Relaxed structures from a DFT study of Fe on Si's site in Si (Fd-3m)

They can include metastable forms and reference structures, such as a clean host or a free molecule. Learned potentials proposed many of the starting structures, and made any amorphous part.

A periodic cell (FeSi255, charge +1, net moment 3 μB), relaxed in r2SCAN:
256
Lattice="-10.8885 10.8885 10.8885 10.8885 -10.8885 10.8885 10.8885 10.8885 -10.8885" pbc="T T T"
Si 9.532 9.53 -9.528
Si 10.891 8.169 -8.168
Si 8.171 10.888 -8.166
Si 9.531 6.811 -6.803
Si 6.81 9.531 -6.803
Si 6.811 14.959 -6.803
Si 10.887 5.444 -5.445
Si 5.444 5.457 -5.444
Si 8.169 8.17 -5.442
Si 13.61 8.164 -5.443
Si 5.452 10.887 -5.436
Si 5.452 16.312 -5.436
Si 4.087 4.104 -4.075
Si 9.524 4.083 -4.085
Si 6.808 6.813 -4.08
Si 12.249 6.804 -4.081
Si 4.085 9.531 -4.078
Si 9.533 9.529 -4.078
Si 6.817 12.248 -4.071
Si 4.085 14.959 -4.077
Si 8.164 5.443 -2.724
Si 13.605 5.432 -2.728
Si 2.716 5.456 -2.716
Si 5.446 8.17 -2.718
Si 10.89 8.165 -2.717
Si 2.722 10.888 -2.717
Si 8.183 10.885 -2.705
Si 5.449 13.604 -2.714
Si 2.727 16.32 -2.716
Si 4.08 1.362 -1.363
Si 1.361 4.084 -1.363
Si 6.803 4.083 -1.364
Si 12.247 4.07 -1.367
Si 17.697 4.075 -1.364
Si 4.085 6.811 -1.356
Si 9.528 6.802 -1.359
Si 14.975 6.784 -1.369
Si 1.359 9.53 -1.356
Si 6.81 9.529 -1.355
Si 4.084 12.247 -1.356
Si 1.358 14.965 -1.356
Si 4.082 17.692 -1.363
Si 0.003 0 -0.002
Si 2.721 2.724 -0.001
Si 8.158 2.715 -0.005
Si 13.609 2.713 -0.004
Si -0.002 5.444 0.001
Si 5.443 5.444 -0.001
Si 10.88 5.423 -0.008
Si 16.332 5.431 0
Si 13.595 8.132 -0.008
Si 2.72 8.169 0.004
Si 8.17 8.165 0.002
Si -0.003 10.889 0.004
Si 5.446 10.888 0.004
Si 2.723 13.608 0.004
Si 0 16.333 -0.001
Si 2.722 19.053 -0.001
Si 4.08 -1.361 1.36
Si 9.522 -1.357 1.359
Si 14.975 -1.357 1.357
Si 1.363 1.361 1.36
Si 6.8 1.358 1.36
Si 12.245 1.357 1.357
Si 17.698 1.357 1.359
Si -1.357 4.077 1.359
Si 4.082 4.084 1.361
Si 9.521 4.07 1.359
Si 14.972 4.068 1.36
Si 1.36 6.804 1.362
Si 6.807 6.804 1.362
Si 12.244 6.771 1.356
Si -1.363 9.526 1.364
Si 4.084 9.527 1.364
Si 9.533 9.526 1.368
Si 1.359 12.249 1.364
Si 6.806 12.25 1.364
Si -1.363 14.973 1.362
Si 4.083 14.972 1.362
Si 1.361 17.693 1.361
Si 5.44 -2.72 2.724
Si 10.884 -2.714 2.723
Si 16.336 -2.714 2.722
Si 2.722 0 2.722
Si 8.161 0 2.722
Si 13.61 0 2.722
Si 0.003 2.72 2.724
Si 5.44 2.72 2.721
Si 10.884 2.713 2.722
Si 16.336 2.713 2.723
Si -2.717 5.432 2.728
Si 2.722 5.444 2.722
Si 8.16 5.432 2.717
Si 13.61 5.424 2.722
Si 10.879 8.132 2.707
Si -0.002 8.164 2.722
Si 5.445 8.164 2.722
Si 2.722 10.888 2.722
Si 8.168 10.888 2.722
Si -0.002 13.612 2.722
Si 5.445 13.612 2.722
Si -2.717 16.345 2.717
Si 2.722 16.333 2.722
Si 4.082 -4.084 4.083
Si 9.521 -4.071 4.085
Si 14.972 -4.069 4.085
Si 1.363 -1.361 4.085
Si 6.8 -1.359 4.084
Si 12.245 -1.357 4.087
Si -1.357 1.358 4.084
Si 4.08 1.361 4.085
Si 9.522 1.357 4.086
Si 14.975 1.357 4.087
Si 1.361 4.084 4.083
Si 6.8 4.077 4.086
Si 12.248 4.068 4.085
Si -1.363 6.804 4.083
Si 4.083 6.804 4.083
Si 9.519 6.784 4.088
Si 14.976 6.772 4.089
Si 1.359 9.527 4.081
Si 6.806 9.526 4.081
Si 12.269 9.453 4.063
Si 4.084 12.249 4.081
Si -1.363 12.25 4.081
Si -4.076 14.993 4.088
Si 1.36 14.972 4.083
Si 5.443 -5.444 5.446
Si 8.158 -2.715 5.449
Si 13.609 -2.714 5.448
Si 0.003 -0.001 5.447
Si 5.44 0 5.447
Si -2.715 2.715 5.449
Si 2.722 2.724 5.446
Si 8.162 2.718 5.447
Si 13.611 2.713 5.448
Si 0 5.444 5.446
Si 5.445 5.444 5.444
Si 10.888 5.431 5.444
Si -2.727 8.165 5.443
Si 2.723 8.168 5.441
Si 8.171 8.165 5.437
Si -0.003 10.888 5.44
Si 5.446 10.889 5.44
Si -2.728 13.611 5.437
Si 2.72 13.608 5.441
Si 10.88 -5.424 5.453
Si 10.88 0.001 5.453
Si 13.625 8.132 5.453
Si 9.528 -6.802 6.804
Si 6.803 -4.083 6.808
Si 12.247 -4.071 6.811
Si 4.08 -1.362 6.807
Si 9.515 -1.36 6.818
Si 1.363 1.362 6.807
Si 6.799 1.36 6.81
Si 12.247 1.357 6.81
Si -1.36 4.083 6.808
Si 4.082 4.084 6.807
Si 9.523 4.075 6.809
Si -4.085 6.802 6.804
Si 1.358 6.811 6.801
Si 6.808 6.806 6.804
Si 12.245 6.784 6.813
Si -1.367 9.529 6.799
Si 4.084 9.53 6.8
Si 9.55 9.522 6.783
Si 1.36 12.247 6.8
Si 6.81 12.248 6.799
Si -4.107 12.254 6.783
Si 4.085 14.965 6.801
Si -2.74 10.885 8.149
Si 8.183 10.891 8.149
Si 8.164 -5.444 8.168
Si 5.437 -2.723 8.172
Si 10.883 -2.715 8.174
Si 2.722 0 8.169
Si 8.149 0.003 8.184
Si 0.006 2.723 8.172
Si 5.442 2.724 8.171
Si 10.886 2.718 8.17
Si -2.721 5.443 8.168
Si 8.167 5.445 8.165
Si 2.727 5.456 8.161
Si -5.447 8.165 8.162
Si -0.003 8.17 8.163
Si 5.449 8.173 8.159
Si 10.895 8.165 8.161
Si 2.722 10.888 8.162
Si -5.452 13.611 8.161
Si -0.005 13.604 8.159
Si 5.446 13.606 8.163
Si 9.524 -4.083 9.529
Si 1.368 -1.362 9.533
Si 4.076 1.362 9.533
Si 9.522 1.36 9.534
Si -4.081 4.083 9.529
Si 1.356 4.104 9.52
Si 6.803 4.086 9.529
Si -1.365 6.813 9.524
Si 4.085 6.818 9.522
Si 9.529 6.806 9.525
Si -9.526 9.526 9.526
Si -4.09 9.529 9.523
Si 1.358 9.531 9.523
Si 6.817 9.529 9.515
Si -1.374 12.248 9.515
Si 4.085 12.245 9.523
Si 6.782 -1.366 9.551
Si -1.339 1.366 9.551
Si 8.169 -8.171 10.886
Si 8.16 -2.723 10.896
Si 0.039 -0.006 10.928
Si 5.405 0.005 10.928
Si -2.717 2.723 10.896
Si 8.161 2.724 10.89
Si 2.737 2.756 10.88
Si -5.443 5.444 10.889
Si -0.001 5.457 10.889
Si 5.452 5.465 10.88
Si -2.726 8.17 10.886
Si 2.722 8.175 10.885
Si 8.173 8.173 10.884
Si -5.449 10.888 10.886
Si -0.009 10.887 10.881
Si 5.452 10.889 10.881
Si 6.812 -4.105 12.245
Si -1.369 4.104 12.245
Si 4.088 4.117 12.244
Si -4.088 6.811 12.247
Si 1.359 6.82 12.248
Si 6.811 6.818 12.248
Si 4.062 -1.435 12.27
Si 1.381 1.435 12.27
Si 6.799 1.362 12.257
Si 5.452 -2.756 13.626
Fe 2.722 0 13.612
Si 8.164 0 13.611
Si -0.009 2.756 13.626
Si 5.452 2.756 13.595
Si -2.729 5.456 13.616
Si 2.722 5.465 13.611
Si 6.799 -1.362 14.965
Si -1.356 1.362 14.965
Si 4.063 1.435 14.952
Si -4.082 4.084 14.971
Si 1.355 4.117 14.977
Si 0.038 0.005 16.294
Si 5.405 -0.006 16.294
Si -2.718 2.724 16.331
Si 2.706 2.756 16.341
Si 4.076 -1.362 17.688
Si 1.368 1.362 17.688
Si 2.722 0 19.053
Si 0.001 2.724 19.05
Si -1.356 1.36 20.411

A periodic cell (FeSi255, net moment 4 μB), relaxed in r2SCAN:
256
Lattice="-10.8885 10.8885 10.8885 10.8885 -10.8885 10.8885 10.8885 10.8885 -10.8885" pbc="T T T"
Si 10.883 10.888 -10.884
Si 10.885 8.165 -8.166
Si 12.246 9.527 -6.806
Si 9.522 12.252 -6.807
Si 8.161 8.162 -5.448
Si 10.883 10.889 -5.448
Si 9.53 4.084 -4.081
Si 14.97 4.088 -4.08
Si 6.802 6.799 -4.086
Si 12.248 6.806 -4.087
Si 9.521 9.526 -4.09
Si 6.791 12.252 -4.096
Si 5.448 2.719 -2.716
Si 10.892 2.727 -2.716
Si 16.328 2.727 -2.717
Si 8.166 5.444 -2.721
Si 13.61 5.453 -2.72
Si 5.44 8.162 -2.727
Si 10.884 8.166 -2.73
Si 8.146 10.886 -2.742
Si 5.44 13.615 -2.728
Si 2.722 16.341 -2.724
Si 4.085 1.36 -1.355
Si 14.968 1.364 -1.356
Si 20.409 1.363 -1.354
Si 1.36 4.082 -1.357
Si 6.807 4.084 -1.357
Si 12.25 4.094 -1.356
Si 4.082 6.801 -1.364
Si 9.526 6.809 -1.361
Si 6.798 9.526 -1.367
Si 12.243 9.529 -1.373
Si 4.081 12.252 -1.366
Si 9.498 12.25 -1.389
Si 6.802 14.973 -1.363
Si 9.54 1.364 -1.347
Si 5.448 0 0.004
Si 10.896 -0.001 0.009
Si 16.324 0.001 0.008
Si 2.721 2.721 0.003
Si 8.172 2.727 0.004
Si 13.61 2.729 0.003
Si 0 5.445 0.002
Si 5.442 5.443 0.001
Si 10.894 5.462 0.006
Si 2.721 8.165 -0.003
Si 8.158 8.166 -0.003
Si 0.003 10.888 -0.004
Si 5.44 10.889 -0.004
Si 10.847 10.881 -0.041
Si 2.722 13.612 -0.003
Si 8.161 13.607 -0.004
Si 0.001 16.334 0.001
Si 5.443 16.331 0.002
Si 4.085 -1.361 1.363
Si 9.531 -1.364 1.364
Si 14.967 -1.365 1.365
Si 20.41 -1.363 1.363
Si 1.358 1.361 1.363
Si 6.81 1.363 1.363
Si 12.253 1.365 1.365
Si 17.689 1.364 1.364
Si 4.082 4.083 1.362
Si 9.532 4.094 1.363
Si 14.969 4.094 1.363
Si 1.361 6.806 1.362
Si 6.801 6.806 1.361
Si 12.255 6.833 1.368
Si -1.357 9.529 1.359
Si 4.081 9.527 1.359
Si 9.515 9.529 1.356
Si 1.362 12.25 1.359
Si 6.799 12.248 1.359
Si -1.358 14.971 1.361
Si 4.081 14.971 1.362
Si 1.361 17.694 1.362
Si 5.447 -2.724 2.723
Si 2.722 0 2.722
Si 8.171 0 2.722
Si 13.61 0 2.722
Si 19.049 0 2.722
Si -0.004 2.724 2.723
Si 5.447 2.724 2.722
Si 10.891 2.729 2.723
Si 16.329 2.729 2.722
Si 2.721 5.444 2.722
Si 8.168 5.453 2.722
Si 13.61 5.46 2.722
Si 0.002 8.168 2.723
Si 5.441 8.168 2.722
Si 10.894 8.199 2.727
Si -2.716 10.888 2.723
Si 2.722 10.888 2.722
Si 8.159 10.888 2.722
Si 0.002 13.609 2.722
Si 5.441 13.609 2.723
Si 2.722 16.333 2.722
Si 4.082 -4.083 4.082
Si 6.81 -1.363 4.082
Si 12.253 -1.365 4.08
Si 17.688 -1.364 4.081
Si 4.085 1.361 4.082
Si 9.531 1.364 4.081
Si 14.967 1.365 4.08
Si 1.361 4.083 4.082
Si 6.808 4.088 4.083
Si 12.251 4.094 4.082
Si -1.358 6.806 4.084
Si 4.082 6.806 4.083
Si 9.529 6.82 4.083
Si -4.072 9.529 4.089
Si 1.362 9.527 4.086
Si 6.8 9.529 4.085
Si -1.356 12.248 4.086
Si 4.081 12.25 4.086
Si 9.516 12.248 4.089
Si 1.362 14.971 4.083
Si 6.801 14.971 4.084
Si -1.365 17.689 4.082
Si 5.442 -5.443 5.444
Si 2.721 -2.721 5.442
Si 8.172 -2.727 5.441
Si 13.61 -2.729 5.441
Si 5.448 0 5.441
Si 10.896 0.001 5.436
Si 16.324 -0.001 5.436
Si -2.729 2.727 5.441
Si 2.722 2.721 5.442
Si 8.171 2.727 5.441
Si 13.61 2.729 5.441
Si 0.001 5.443 5.444
Si 5.443 5.445 5.443
Si 10.89 5.457 5.442
Si -2.715 8.166 5.448
Si 2.722 8.165 5.448
Si 8.161 8.17 5.448
Si 0.003 10.889 5.449
Si 5.44 10.888 5.449
Si -2.717 13.608 5.448
Si 2.721 13.612 5.447
Si 8.158 13.611 5.448
Si 0 16.331 5.443
Si -5.404 10.881 5.486
Si 10.848 10.896 5.485
Si 6.807 -4.084 6.802
Si 12.25 -4.094 6.8
Si 4.085 -1.36 6.8
Si 9.54 -1.364 6.793
Si 14.968 -1.364 6.801
Si 1.358 1.36 6.8
Si 6.811 1.363 6.799
Si 12.251 1.364 6.801
Si -1.364 4.084 6.802
Si 4.083 4.082 6.802
Si 9.53 4.09 6.803
Si 14.97 4.094 6.8
Si -4.083 6.809 6.806
Si 1.361 6.801 6.809
Si 6.802 6.804 6.807
Si 12.25 6.82 6.804
Si -6.8 9.529 6.817
Si -1.355 9.526 6.812
Si 4.081 9.525 6.811
Si 9.499 9.527 6.834
Si -4.055 12.25 6.834
Si 1.362 12.252 6.811
Si 6.798 12.251 6.811
Si 8.185 0.003 8.147
Si 10.885 -8.166 8.174
Si 13.61 -5.453 8.164
Si 8.166 -5.444 8.166
Si 5.447 -2.719 8.161
Si 10.892 -2.727 8.161
Si 2.721 0 8.159
Si 13.61 0 8.162
Si -0.004 2.719 8.161
Si 5.447 2.723 8.159
Si 10.892 2.727 8.162
Si -2.723 5.444 8.166
Si 2.722 5.436 8.169
Si 8.165 5.445 8.167
Si -5.441 8.166 8.175
Si 0.003 8.162 8.172
Si 5.44 8.162 8.172
Si 10.884 8.169 8.172
Si -8.167 10.888 8.174
Si -2.703 10.886 8.187
Si 2.722 10.888 8.171
Si 8.146 10.891 8.186
Si 6.802 -6.799 9.531
Si 4.082 -4.069 9.53
Si 9.53 -4.084 9.526
Si 6.833 -1.362 9.5
Si 12.251 -1.363 9.523
Si 4.088 1.359 9.516
Si 9.533 1.363 9.522
Si 1.361 4.068 9.53
Si 6.805 4.08 9.527
Si 12.25 4.088 9.525
Si -6.805 6.806 9.532
Si -1.359 6.798 9.531
Si 4.081 6.795 9.533
Si 9.525 6.804 9.531
Si -9.53 9.529 9.533
Si -4.078 9.526 9.534
Si 1.363 9.524 9.532
Si 6.792 9.525 9.541
Si 5.484 0.008 10.848
Si 8.161 -8.162 10.893
Si 5.441 -5.431 10.891
Si 2.726 -2.69 10.894
Si 8.171 -2.719 10.885
Si 2.717 2.69 10.895
Si 8.173 2.723 10.886
Si 0.002 5.431 10.891
Si 5.437 5.427 10.895
Si -8.167 8.167 10.891
Si -2.718 8.162 10.893
Si 2.721 8.159 10.892
Si 8.16 8.162 10.893
Si 4.121 -1.307 12.211
Si 1.321 1.306 12.211
Si 6.816 1.359 12.245
Si 9.524 -6.801 12.251
Si 6.802 -4.068 12.251
Si -1.359 4.068 12.25
Si 4.076 4.055 12.256
Si -4.081 6.801 12.251
Si 1.362 6.794 12.251
Si 6.799 6.795 12.251
Si 8.163 -5.436 13.611
Si 5.437 -2.69 13.606
Fe 2.722 0 13.611
Si 0.006 2.69 13.606
Si 5.437 2.69 13.616
Si -2.72 5.436 13.611
Si 2.722 5.428 13.611
Si 8.163 5.436 13.61
Si 0.003 8.159 13.611
Si 5.44 8.159 13.611
Si 6.799 -6.795 14.97
Si 4.076 -4.055 14.966
Si 1.322 -1.307 15.01
Si 4.121 1.306 15.012
Si 1.367 4.055 14.966
Si 6.803 4.068 14.972
Si -1.356 6.795 14.971
Si 4.081 6.794 14.97
Si 5.437 -5.427 16.327
Si 2.717 -2.69 16.327
Si 2.726 2.69 16.327
Si 0.006 5.427 16.327
Si 5.441 5.431 16.331
Si 1.355 1.359 17.706
Si -1.362 4.079 17.695
Si 4.082 4.069 17.692

A periodic cell (FeSi255, charge -1, net moment 5 μB), relaxed in r2SCAN:
256
Lattice="-10.8885 10.8885 10.8885 10.8885 -10.8885 10.8885 10.8885 10.8885 -10.8885" pbc="T T T"
Si 9.526 9.528 -9.528
Si 10.89 8.17 -8.166
Si 8.165 10.889 -8.166
Si 9.531 6.81 -6.805
Si 6.804 9.527 -6.805
Si 5.444 5.442 -5.443
Si 10.888 5.446 -5.443
Si 8.167 8.168 -5.443
Si 4.078 4.091 -4.076
Si 9.526 4.083 -4.083
Si 6.804 6.805 -4.083
Si 12.248 6.806 -4.081
Si 4.082 9.527 -4.084
Si 9.527 9.527 -4.08
Si 6.799 12.25 -4.088
Si 4.082 14.974 -4.083
Si 5.444 2.723 -2.724
Si 10.888 2.723 -2.721
Si 8.167 5.446 -2.72
Si 13.611 5.437 -2.728
Si 2.723 5.451 -2.715
Si 5.444 8.168 -2.721
Si 10.892 8.171 -2.716
Si 2.721 10.889 -2.722
Si 8.159 10.891 -2.728
Si 5.442 13.612 -2.723
Si 2.719 16.326 -2.715
Si 9.531 1.361 -1.356
Si 14.97 1.362 -1.361
Si 6.805 4.083 -1.361
Si 12.248 4.085 -1.36
Si 4.082 6.81 -1.356
Si 9.528 6.807 -1.359
Si 14.966 6.798 -1.367
Si 1.359 9.528 -1.36
Si 6.806 9.527 -1.36
Si 4.083 12.249 -1.36
Si 9.519 12.245 -1.367
Si 1.36 14.967 -1.356
Si 5.442 0.001 -0.001
Si 10.89 0 0.004
Si 16.328 0 0.004
Si 2.722 2.722 -0.001
Si 8.167 2.723 0.001
Si 13.61 2.724 0.001
Si 0 5.443 -0.001
Si 5.445 5.445 0.001
Si 10.892 5.45 0.005
Si 2.721 8.169 0.004
Si 8.171 8.171 0.005
Si 5.445 10.889 0.001
Si 2.721 13.607 0.004
Si -0.003 16.331 0.001
Si 2.72 19.055 -0.001
Si 4.08 -1.36 1.361
Si 9.526 -1.362 1.362
Si 14.969 -1.363 1.362
Si 1.361 1.359 1.36
Si 6.804 1.361 1.361
Si 12.249 1.363 1.363
Si 17.692 1.362 1.362
Si -1.357 4.078 1.362
Si 4.082 4.083 1.361
Si 9.527 4.085 1.361
Si 14.97 4.087 1.362
Si 1.359 6.805 1.362
Si 6.807 6.806 1.361
Si 12.251 6.817 1.363
Si 4.084 9.529 1.363
Si 9.538 9.529 1.364
Si 1.359 12.248 1.363
Si 6.808 12.249 1.362
Si 4.083 14.971 1.362
Si 1.36 17.694 1.361
Si 5.439 -2.719 2.723
Si 16.331 -2.724 2.723
Si 2.721 0 2.723
Si 8.165 0 2.723
Si 13.609 0 2.722
Si 0.002 2.719 2.723
Si 5.439 2.718 2.723
Si 10.888 2.725 2.723
Si 16.331 2.725 2.722
Si -2.716 5.438 2.721
Si 2.721 5.444 2.723
Si 8.159 5.437 2.724
Si 13.609 5.451 2.722
Si -0.004 8.167 2.722
Si 5.445 8.166 2.723
Si 10.887 8.166 2.738
Si 2.721 10.888 2.722
Si 8.172 10.888 2.723
Si -0.003 13.61 2.723
Si 5.445 13.61 2.722
Si -2.717 16.339 2.724
Si 2.721 16.333 2.723
Si 4.081 -4.083 4.085
Si 9.527 -4.086 4.084
Si 1.361 -1.36 4.085
Si 6.804 -1.361 4.085
Si 12.25 -1.362 4.082
Si -1.362 1.361 4.085
Si 4.08 1.359 4.086
Si 9.526 1.362 4.083
Si 14.969 1.362 4.082
Si -4.085 4.085 4.084
Si 1.36 4.083 4.085
Si 6.799 4.078 4.083
Si 12.249 4.087 4.083
Si -1.364 6.806 4.084
Si 4.083 6.805 4.083
Si 9.519 6.798 4.078
Si 1.358 9.529 4.082
Si 6.808 9.528 4.083
Si 12.242 9.521 4.09
Si -1.366 12.249 4.083
Si 4.084 12.247 4.082
Si -4.077 14.979 4.079
Si 1.359 14.971 4.083
Si 2.722 -2.722 5.447
Si 8.166 -2.724 5.444
Si 13.61 -2.724 5.444
Si -0.001 0.001 5.447
Si 5.443 -0.001 5.447
Si 10.89 0 5.441
Si 16.328 0 5.441
Si -2.725 2.723 5.444
Si 2.72 2.721 5.448
Si 8.164 2.721 5.446
Si 13.608 2.724 5.444
Si -0.002 5.445 5.444
Si 5.442 5.442 5.446
Si 10.886 5.447 5.446
Si -2.729 8.171 5.44
Si 2.721 8.169 5.441
Si 8.168 8.165 5.446
Si 13.594 8.165 5.446
Si -5.444 10.904 5.446
Si -0.004 10.889 5.444
Si 5.445 10.887 5.444
Si 10.887 10.873 5.446
Si -2.726 13.612 5.446
Si 2.721 13.607 5.441
Si 6.804 -4.084 6.807
Si 12.248 -4.085 6.805
Si 4.082 -1.361 6.81
Si 9.531 -1.361 6.801
Si 1.36 1.36 6.811
Si 6.803 1.361 6.808
Si 12.248 1.362 6.805
Si -1.362 4.083 6.807
Si 4.082 4.082 6.808
Si 9.526 4.084 6.805
Si -4.087 6.808 6.804
Si 1.36 6.81 6.801
Si 6.804 6.805 6.806
Si 12.253 6.798 6.813
Si -1.364 9.527 6.805
Si 4.083 9.527 6.805
Si 9.519 9.532 6.812
Si -4.077 12.245 6.813
Si 1.359 12.249 6.805
Si 6.807 12.249 6.805
Si 4.082 14.966 6.801
Si 8.167 -5.446 8.165
Si 5.444 -2.723 8.17
Si 10.889 -2.723 8.166
Si 2.721 0 8.174
Si 8.172 -0.002 8.16
Si -0.003 2.723 8.17
Si 5.438 2.717 8.172
Si 10.885 2.721 8.168
Si -2.726 5.446 8.166
Si 8.163 5.442 8.168
Si 2.719 5.451 8.16
Si -5.451 8.171 8.162
Si -0.002 8.167 8.165
Si 5.442 8.165 8.168
Si 10.886 8.166 8.164
Si -2.717 10.89 8.174
Si 2.721 10.888 8.166
Si 8.158 10.886 8.173
Si 5.445 13.609 8.165
Si 9.527 -9.527 9.526
Si 6.804 -6.805 9.528
Si 12.248 -6.806 9.526
Si 9.526 -4.083 9.528
Si 1.362 -1.359 9.539
Si 6.811 -1.357 9.521
Si 4.08 1.359 9.539
Si 9.524 1.361 9.529
Si -4.084 4.083 9.529
Si 1.365 4.09 9.521
Si 6.802 4.081 9.53
Si -6.806 6.806 9.526
Si -1.362 6.805 9.528
Si 4.082 6.803 9.529
Si 9.526 6.806 9.527
Si -4.085 9.527 9.526
Si 1.36 9.527 9.528
Si 6.799 9.527 9.533
Si -6.807 12.249 9.524
Si 8.167 -8.167 10.888
Si 5.445 -5.442 10.888
Si 2.736 -2.723 10.888
Si 8.164 -2.723 10.888
Si -0.002 0.015 10.888
Si 5.444 -0.015 10.888
Si 10.885 -0.001 10.889
Si -2.721 2.723 10.888
Si 2.706 2.723 10.888
Si 8.159 2.717 10.894
Si -5.447 5.446 10.888
Si -0.002 5.442 10.888
Si 5.438 5.439 10.893
Si -2.725 8.167 10.888
Si 2.72 8.164 10.889
Si 8.164 8.165 10.89
Si 4.088 -1.368 12.244
Si 1.354 1.367 12.244
Si 9.524 4.082 12.25
Si 6.803 6.803 12.249
Si 6.812 -4.09 12.255
Si 9.522 -1.36 12.251
Si 6.793 1.359 12.252
Si -1.369 4.09 12.255
Si 4.08 4.072 12.252
Si -4.09 6.81 12.251
Si 1.36 6.801 12.251
Si 5.444 -2.723 13.596
Fe 2.721 0 13.611
Si 8.159 0 13.611
Si -0.002 2.723 13.597
Si 5.443 2.723 13.626
Si 2.721 5.438 13.611
Si -2.73 5.451 13.609
Si -0.001 8.164 13.61
Si 4.08 -4.072 14.97
Si 6.793 -1.359 14.97
Si -1.351 1.359 14.97
Si 4.088 1.367 14.979
Si -4.082 4.082 14.972
Si 1.362 4.072 14.97
Si 4.081 6.802 14.972
Si 5.438 -5.439 16.329
Si -2.718 2.717 16.329
Si 2.736 2.723 16.334
Si -5.444 5.443 16.332
Si 0.003 5.439 16.329
Si 4.08 -1.359 17.683
Si 1.362 1.359 17.684
Si -1.36 4.081 17.692
Si 2.721 0 19.05
Si 0.003 2.717 19.05
Si 1.36 -1.361 20.413
Si -0.001 -0.001 21.776
